Relaxed structures: R3c Ag3AsSe3(11-20) on R-3m NaN3(01-12)

2 cells of Ag3AsSe3(11-20) on 6 of NaN3(01-12), with [1-10-1] along [2-1-10]; the film is strained by +3.7% and −0.9% in the plane and −1.1% along its normal. The learned potential PET-MAD placed the film on the substrate, for up to three pairs of terminations. DFT then relaxed up to 6 Å on each side of the interface, with the rest of the substrate held and the rest of the film rigid, and the same atoms of each slab alone.

The interface (48 Ag, 16 As, 126 N, 42 Na and 48 Se atoms), relaxed in r2SCAN+rVV10:
280
Lattice="7.1029 0 0 0 16.4463 0 0 0 56" pbc="T T F"
N 1.761 2.361 7.375
N 5.313 2.361 7.375
N 1.761 7.843 7.375
N 5.313 7.843 7.375
N 1.761 13.325 7.375
N 5.313 13.325 7.375
N 1.766 1.232 7.668
N 5.318 1.232 7.668
Na 3.541 3.949 7.71
Na 7.093 3.949 7.71
N 1.766 6.714 7.668
N 5.318 6.714 7.668
Na 3.541 9.431 7.71
Na 7.093 9.431 7.71
N 1.766 12.196 7.668
N 5.318 12.196 7.668
Na 3.541 14.913 7.71
Na 7.093 14.913 7.71
N 1.77 0.091 7.963
N 5.321 0.091 7.963
N 1.77 5.574 7.963
N 5.321 5.574 7.963
N 1.77 11.056 7.963
N 5.321 11.056 7.963
N 3.541 3.57 10.15
N 7.092 3.57 10.15
N 3.541 9.052 10.15
N 7.092 9.052 10.15
N 3.541 14.534 10.15
N 7.092 14.534 10.15
N 3.547 2.465 10.534
N 7.099 2.465 10.534
Na 1.772 5.209 10.486
Na 5.323 5.209 10.486
N 3.547 7.947 10.534
N 7.099 7.947 10.534
Na 1.772 10.691 10.486
Na 5.323 10.691 10.486
N 3.547 13.429 10.534
N 7.099 13.429 10.534
Na 1.772 16.173 10.486
Na 5.323 16.173 10.486
N 0.003 1.359 10.922
N 3.554 1.359 10.922
N 0.003 6.841 10.922
N 3.554 6.841 10.922
N 0.003 12.323 10.922
N 3.554 12.323 10.922
N 1.776 4.715 12.927
N 5.327 4.715 12.927
N 1.776 10.197 12.927
N 5.327 10.197 12.927
N 1.776 15.679 12.927
N 5.327 15.679 12.927
Na 0 0.881 13.367
Na 3.552 0.881 13.367
N 1.776 3.622 13.367
N 5.327 3.622 13.367
Na 0 6.363 13.367
Na 3.552 6.363 13.367
N 1.776 9.104 13.367
N 5.327 9.104 13.367
Na 0 11.845 13.367
Na 3.552 11.845 13.367
N 1.776 14.586 13.367
N 5.327 14.586 13.367
N 1.776 2.528 13.808
N 5.327 2.528 13.808
N 1.776 8.01 13.808
N 5.327 8.01 13.808
N 1.776 13.492 13.808
N 5.327 13.492 13.808
N 0 0.383 15.779
N 3.552 0.383 15.779
N 0 5.865 15.779
N 3.552 5.865 15.779
N 0 11.348 15.779
N 3.552 11.348 15.779
Na 1.776 2.031 16.22
Na 5.327 2.031 16.22
N 0 4.772 16.22
N 3.552 4.772 16.22
Na 1.776 7.513 16.22
Na 5.327 7.513 16.22
N 0 10.254 16.22
N 3.552 10.254 16.22
Na 1.776 12.995 16.22
Na 5.327 12.995 16.22
N 0 15.736 16.22
N 3.552 15.736 16.22
N 0 3.679 16.661
N 3.552 3.679 16.661
N 0 9.161 16.661
N 3.552 9.161 16.661
N 0 14.643 16.661
N 3.552 14.643 16.661
N 1.776 1.534 18.631
N 5.327 1.534 18.631
N 1.776 7.016 18.631
N 5.327 7.016 18.631
N 1.776 12.498 18.631
N 5.327 12.498 18.631
N 1.776 0.44 19.072
N 5.327 0.44 19.072
Na 0 3.181 19.072
Na 3.552 3.181 19.072
N 1.776 5.922 19.072
N 5.327 5.922 19.072
Na 0 8.664 19.072
Na 3.552 8.664 19.072
N 1.776 11.405 19.072
N 5.327 11.405 19.072
Na 0 14.146 19.072
Na 3.552 14.146 19.072
N 1.776 4.829 19.513
N 5.327 4.829 19.513
N 1.776 10.311 19.513
N 5.327 10.311 19.513
N 1.776 15.793 19.513
N 5.327 15.793 19.513
N 3.542 2.71 21.54
N 3.546 8.216 21.534
N 3.541 13.703 21.544
N 7.099 13.696 21.534
N 7.099 2.672 21.581
N 0.022 8.21 21.553
N 3.506 1.596 21.906
Na 5.326 4.347 21.913
N 3.56 7.095 21.884
N 7.097 7.09 21.904
Na 1.798 9.901 21.898
N 3.591 12.596 21.934
N 7.076 12.58 21.901
Na 1.762 15.281 21.889
N 0.052 1.579 22.006
Na 1.768 4.362 21.967
Na 5.33 9.817 21.983
Na 5.342 15.347 21.96
N 3.575 5.98 22.239
N 3.474 0.483 22.273
N 7.067 5.975 22.259
N 3.635 11.495 22.327
N 7.058 11.47 22.269
N 0.103 0.488 22.433
N 1.834 9.63 24.323
N 5.268 4.184 24.411
N 1.801 8.457 24.389
N 5.304 14.959 24.378
N 5.288 3.009 24.51
N 1.78 3.993 24.539
N 1.762 7.293 24.47
N 5.309 1.849 24.601
N 5.347 9.5 24.619
N 1.728 12.89 24.588
Na 3.581 0.213 24.678
Na 3.539 5.745 24.738
Na 0.04 11.168 24.741
Na 7.1 5.68 24.763
Na 3.554 11.229 24.848
N 5.355 13.852 24.78
N 1.747 14.006 24.914
Na 6.998 0.219 24.996
N 1.797 2.921 25.008
N 5.336 8.396 25.013
N 5.405 12.757 25.185
N 1.78 15.139 25.262
N 5.327 7.289 25.412
N 1.812 1.837 25.471
Se 1.217 8.263 27.438
Se 4.759 16.326 27.42
Ag 2.777 1.517 27.586
Se 6.419 4.201 27.604
Ag 2.489 15.041 27.716
Ag 6.103 6.861 27.795
Se 2.612 12.323 27.752
Ag 6.442 9.619 28.346
Ag 4.286 3.622 28.894
Se 3.838 6.837 29.199
Ag 0.508 12.052 29.208
Se 0.28 15.136 29.233
As 5.973 0.691 29.299
As 0.763 4.762 29.423
As 2.486 8.878 29.362
As 4.09 13.032 29.481
Se 2.051 2.709 29.729
Se 5.401 11.056 30.077
Ag 2.314 15.995 30.531
Ag 5.848 7.638 30.634
Se 6.296 4.298 31.237
Se 4.701 0.085 31.29
Se 1.157 8.242 31.321
Se 2.573 12.6 31.334
Ag 3.733 5.675 31.484
Ag 0.082 14.151 31.619
Ag 3.864 2.447 31.902
Ag 0.46 10.592 32.086
Ag 0.173 2.358 32.627
Ag 3.725 10.581 32.627
Ag 0.246 5.616 33.134
Ag 3.797 13.839 33.134
Se 1.252 0.104 33.178
Se 4.804 8.327 33.178
Se 2.745 4.295 33.371
Se 6.296 12.518 33.371
Ag 2.41 7.864 33.945
Ag 5.962 16.087 33.945
Se 5.751 2.901 34.923
Se 2.199 11.124 34.923
As 2.576 0.758 35.108
As 4.353 4.87 35.1
As 6.127 8.981 35.108
As 0.801 13.093 35.1
Se 0.424 7.015 35.283
Se 3.976 15.238 35.283
Ag 0.634 3.749 36.262
Ag 4.185 11.973 36.262
Se 0.968 0.182 36.838
Se 4.52 8.405 36.838
Se 3.029 4.217 37.028
Se 6.581 12.44 37.028
Ag 5.572 1.512 37.078
Ag 2.021 9.735 37.078
Ag 1.944 6.468 37.584
Ag 5.495 14.691 37.584
Ag 5.5 6.469 38.242
Ag 1.949 14.692 38.242
Ag 2.021 1.504 38.75
Ag 5.573 9.727 38.75
Se 6.579 4.215 38.793
Se 3.028 12.438 38.793
Se 4.521 0.183 38.986
Se 0.969 8.406 38.986
Ag 4.186 3.753 39.561
Ag 0.634 11.976 39.561
Se 3.975 7.012 40.539
Se 0.423 15.236 40.539
As 6.128 0.758 40.715
As 0.8 4.87 40.724
As 2.577 8.982 40.715
As 4.352 13.093 40.724
Se 2.2 2.903 40.899
Se 5.751 11.127 40.899
Ag 5.961 7.861 41.878
Ag 2.409 16.084 41.878
Se 6.296 4.294 42.453
Se 2.744 12.517 42.453
Se 4.805 0.105 42.643
Se 1.253 8.329 42.643
Ag 3.796 5.623 42.693
Ag 0.245 13.847 42.693
Ag 3.72 2.356 43.2
Ag 0.168 10.579 43.2
Ag 0.485 2.373 43.772
Ag 4.036 10.597 43.772
Ag 7.013 5.905 44.291
Ag 3.461 14.129 44.291
Se 2.554 4.37 44.488
Se 6.105 12.593 44.488
Se 1.174 0.021 44.607
Se 4.725 8.244 44.607
Ag 2.254 7.708 45.185
Ag 5.805 15.931 45.185
Se 5.43 2.727 45.763
Se 1.879 10.95 45.763
As 4.101 4.721 46.333
As 0.549 12.945 46.333
Ag 0.52 3.765 46.628
Ag 4.071 11.988 46.628
As 2.429 0.625 46.655
Se 0.293 6.85 46.671
As 5.981 8.848 46.655
Se 3.845 15.073 46.671
Ag 6.429 1.333 47.564
Ag 2.877 9.556 47.564
Ag 2.723 6.751 47.915
Ag 6.275 14.975 47.915
Se 2.625 4.082 48.085
Se 6.176 12.306 48.085
Se 1.175 0.017 48.622
Se 4.727 8.24 48.622

The strained slab of R3c Ag3AsSe3(11-20) alone (48 Ag, 16 As and 48 Se atoms), relaxed in r2SCAN+rVV10:
112
Lattice="7.1029 0 0 0 16.4463 0 0 0 34.56" pbc="T T F"
Se 1.187 8.216 6.592
Se 4.738 16.441 6.593
Se 6.186 4.093 7.104
Se 2.635 12.316 7.104
Ag 6.266 6.755 7.305
Ag 2.715 14.977 7.305
Ag 2.905 1.347 7.616
Ag 6.458 9.575 7.609
As 6.001 0.633 8.532
Se 3.851 6.845 8.51
As 2.448 8.857 8.532
Se 0.3 15.066 8.511
Ag 4.083 3.756 8.559
Ag 0.533 11.979 8.56
As 0.575 4.726 8.845
As 4.127 12.948 8.845
Se 1.872 2.724 9.414
Se 5.424 10.945 9.412
Ag 5.806 7.706 10.015
Ag 2.257 15.92 10.019
Se 4.724 0.03 10.57
Se 1.172 8.254 10.57
Se 6.145 4.369 10.698
Se 2.594 12.593 10.697
Ag 3.502 5.891 10.891
Ag 7.04 14.126 10.896
Ag 4.044 2.384 11.401
Ag 0.492 10.611 11.395
Ag 0.178 2.362 11.992
Ag 3.729 10.585 11.992
Se 1.257 0.108 12.543
Ag 0.25 5.62 12.499
Se 4.808 8.331 12.543
Ag 3.802 13.843 12.499
Se 2.749 4.299 12.736
Se 6.301 12.522 12.736
Ag 2.415 7.868 13.31
Ag 5.966 16.091 13.31
Se 5.755 2.905 14.289
Se 2.204 11.128 14.289
As 2.581 0.762 14.473
As 4.357 4.874 14.465
As 6.132 8.985 14.473
As 0.806 13.097 14.465
Se 0.429 7.019 14.649
Se 3.98 15.242 14.649
Ag 0.638 3.753 15.628
Ag 4.19 11.976 15.628
Se 0.973 0.186 16.203
Se 4.525 8.409 16.203
Ag 5.577 1.516 16.443
Se 3.034 4.221 16.393
Ag 2.025 9.739 16.443
Se 6.585 12.444 16.393
Ag 1.949 6.472 16.949
Ag 5.5 14.695 16.949
Ag 5.505 6.473 17.608
Ag 1.953 14.696 17.608
Ag 2.026 1.508 18.115
Ag 5.577 9.731 18.115
Se 6.584 4.219 18.159
Se 3.032 12.442 18.159
Se 4.525 0.187 18.352
Se 0.974 8.41 18.352
Ag 4.19 3.757 18.926
Ag 0.639 11.98 18.926
Se 3.979 7.016 19.904
Se 0.428 15.239 19.904
As 6.133 0.762 20.081
As 0.805 4.873 20.089
As 2.582 8.986 20.081
As 4.356 13.097 20.089
Se 2.205 2.907 20.264
Se 5.756 11.13 20.264
Ag 5.965 7.865 21.243
Ag 2.414 16.088 21.243
Se 6.3 4.298 21.819
Se 2.749 12.521 21.819
Se 4.809 0.109 22.009
Se 1.258 8.333 22.009
Ag 3.801 5.627 22.058
Ag 0.249 13.851 22.058
Ag 3.724 2.36 22.565
Ag 0.173 10.583 22.565
Ag 0.489 2.377 23.138
Ag 4.041 10.601 23.138
Ag 7.017 5.909 23.657
Ag 3.466 14.132 23.657
Se 2.559 4.374 23.853
Se 6.11 12.597 23.853
Se 1.179 0.025 23.973
Se 4.73 8.248 23.973
Ag 2.258 7.712 24.55
Ag 5.81 15.935 24.55
Se 5.435 2.73 25.128
Se 1.883 10.954 25.128
As 4.105 4.725 25.698
As 0.554 12.948 25.698
As 2.434 0.629 26.02
Ag 0.524 3.769 25.993
Se 0.298 6.854 26.036
As 5.986 8.852 26.02
Ag 4.076 11.992 25.993
Se 3.849 15.077 26.036
Ag 6.433 1.337 26.929
Ag 2.882 9.56 26.929
Ag 2.728 6.755 27.28
Ag 6.279 14.979 27.28
Se 2.63 4.086 27.451
Se 6.181 12.31 27.451
Se 1.18 0.02 27.987
Se 4.731 8.243 27.987
